Relaxed surfaces of PdCu5Se4 (P-4)

Miller indices refer to the conventional cell with roughly a = 6.4 Å, c = 4.3 Å. A slab's termination, or an adsorbate's site, needn't be the most stable one. Unless it was free, the lattice is the bulk crystal's, which may come from another functional.

A (100) slab (10 Cu, 2 Pd and 8 Se atoms), relaxed in r2SCAN with the first 8 atoms held:
20
Lattice="4.33 0 0 0 6.3855 0 0 0 26.1229" pbc="T T F"
Cu 1.06 0.928 11.252
Se 1.13 4.889 11.768
Se 3.2 1.757 12.029
Cu 3.27 4.112 12.597
Pd 0 0 13.526
Cu 3.27 2.274 14.454
Se 3.2 4.628 15.022
Se 1.13 1.497 15.283
Pd 4.139 6.281 7.413
Cu 3.258 2.141 8.279
Se 3.114 4.437 8.599
Se 1.125 1.384 8.799
Cu 1.072 5.329 9.448
Cu 4.321 3.193 10.382
Cu 1.05 5.483 15.912
Cu 4.299 3.168 16.671
Cu 1.046 1.076 17.73
Se 0.83 5.147 18.297
Se 3.198 1.896 18.452
Cu 2.952 4.212 18.493

A (001) slab (15 Cu, 3 Pd and 12 Se atoms), relaxed in r2SCAN:
30
Lattice="6.3855 0 0 0 6.3855 0 0 0 25.1999" pbc="T T F"
Se 1.498 1.773 7.051
Se 4.888 4.612 7.051
Cu 5.54 2.345 7.53
Cu 0.846 4.04 7.53
Pd 0 0 8.215
Cu 3.193 3.193 8.196
Cu 2.209 0.986 9.268
Cu 4.176 5.399 9.268
Se 4.565 1.433 9.468
Se 1.82 4.952 9.468
Se 1.489 1.759 11.46
Cu 5.454 2.277 11.55
Cu 0.932 4.109 11.55
Se 4.897 4.626 11.46
Pd 0 0 12.6
Cu 3.193 3.193 12.6
Cu 2.277 0.932 13.65
Se 4.626 1.489 13.74
Se 1.759 4.897 13.74
Cu 4.109 5.454 13.65
Se 1.433 1.82 15.732
Se 4.952 4.565 15.732
Cu 5.399 2.209 15.932
Cu 0.986 4.176 15.932
Pd 0 0 16.985
Cu 3.193 3.193 17.003
Cu 2.345 0.846 17.67
Cu 4.04 5.54 17.67
Se 4.612 1.498 18.149
Se 1.773 4.888 18.149

A (111) slab (40 Cu, 8 Pd and 32 Se atoms), relaxed in r2SCAN with the first 28 atoms held:
80
Lattice="9.0305 0 0 0 12.5117 0 0 0 26.7897" pbc="T T F"
Se 4.7 0.292 11.844
Se 8.846 0.355 11.784
Se 6.816 3.65 11.755
Se 0.184 6.548 11.844
Se 4.331 6.61 11.784
Se 2.301 9.906 11.755
Se 2.215 3.384 12.01
Se 6.73 9.64 12.01
Cu 2.251 5.685 12.768
Cu 6.766 11.941 12.768
Cu 0.951 1.844 13.39
Cu 3.564 1.835 13.399
Cu 5.467 8.1 13.39
Cu 8.079 8.091 13.399
Cu 6.779 4.311 14.085
Cu 2.264 10.567 14.085
Cu 0 5.732 14.192
Pd 4.515 5.732 14.192
Pd 0 11.988 14.192
Cu 4.515 11.988 14.192
Se 2.301 0.391 14.88
Se 8.846 3.351 14.909
Se 6.816 6.647 14.88
Se 4.331 9.607 14.909
Se 4.7 3.289 14.969
Se 0.184 9.545 14.969
Se 6.73 0.125 15.135
Se 2.215 6.381 15.135
Se 6.877 1.194 7.755
Se 2.512 7.472 7.825
Se 0.527 4.345 8.281
Se 4.714 10.12 8.598
Se 4.352 3.648 8.691
Se 6.804 6.618 8.738
Se 8.653 10.246 8.697
Cu 6.563 11.544 8.726
Se 2.116 0.577 8.804
Pd 4.649 0.942 8.782
Cu 8.706 0.288 8.948
Cu 2.683 5.339 8.874
Pd 0.368 6.786 8.905
Cu 8.026 2.757 8.977
Cu 4.455 7.256 9.181
Cu 2.237 9.309 9.267
Cu 6.615 8.894 9.548
Cu 2.113 2.889 9.551
Cu 5.543 5.122 10.208
Cu 3.542 11.489 10.19
Cu 8.118 4.971 10.256
Cu 1.056 11.378 10.339
Cu 6.775 1.247 10.713
Cu 2.269 7.392 10.837
Pd 8.962 8.859 10.782
Pd 4.509 2.692 11.011
Cu 4.494 9.09 10.98
Cu 9.028 2.734 11.205
Cu 6.775 2.509 15.958
Cu 2.259 8.766 15.964
Cu 0.933 4.819 16.586
Cu 3.645 4.793 16.604
Cu 8.156 11.047 16.597
Cu 5.443 11.076 16.588
Cu 2.304 1.052 17.247
Cu 6.814 7.311 17.243
Cu 9.018 8.608 17.349
Cu 4.504 2.356 17.352
Pd 0.015 2.417 17.46
Pd 4.524 8.674 17.466
Cu 6.957 0.513 17.617
Cu 2.436 6.768 17.619
Cu 6.894 4.966 17.924
Cu 2.392 11.217 17.928
Se 2.302 3.314 18.016
Se 6.818 9.57 18.016
Se 4.36 0.024 18.178
Se 4.8 6.232 18.233
Se 8.868 6.277 18.172
Se 0.291 12.482 18.225
Se 6.666 2.755 18.473
Se 2.146 9.008 18.48

A (101) slab (15 Cu, 3 Pd and 12 Se atoms), relaxed in r2SCAN with the first 10 atoms held:
30
Lattice="6.3855 0 0 0 7.7151 0 0 0 23.2393" pbc="T T F"
Se 4.628 5.465 10.74
Cu 3.193 7.503 10.724
Se 4.889 1.61 10.853
Cu 0.928 1.143 11.086
Cu 2.274 5.033 11.117
Cu 5.457 7.337 12.117
Cu 4.112 3.497 12.159
Se 1.757 2.987 12.42
Pd 0 4.86 12.516
Se 1.497 6.949 12.465
Se 4.631 6.777 6.958
Se 4.625 2.983 7.109
Cu 3.235 4.978 7.481
Cu 2.487 2.746 8.039
Cu 0.266 6.925 8.048
Cu 4.279 0.855 8.489
Cu 5.419 4.841 8.474
Se 1.835 0.651 8.871
Pd 0.008 2.407 8.892
Se 1.371 4.74 8.871
Se 4.524 0.1 14.272
Cu 3.142 2.204 14.399
Se 4.89 3.968 14.456
Cu 2.222 7.523 14.704
Cu 1.054 3.708 14.758
Cu 5.685 1.929 15.248
Cu 3.885 5.827 15.447
Pd 6.366 7.175 15.762
Se 1.443 1.618 16.127
Se 1.709 5.47 16.216
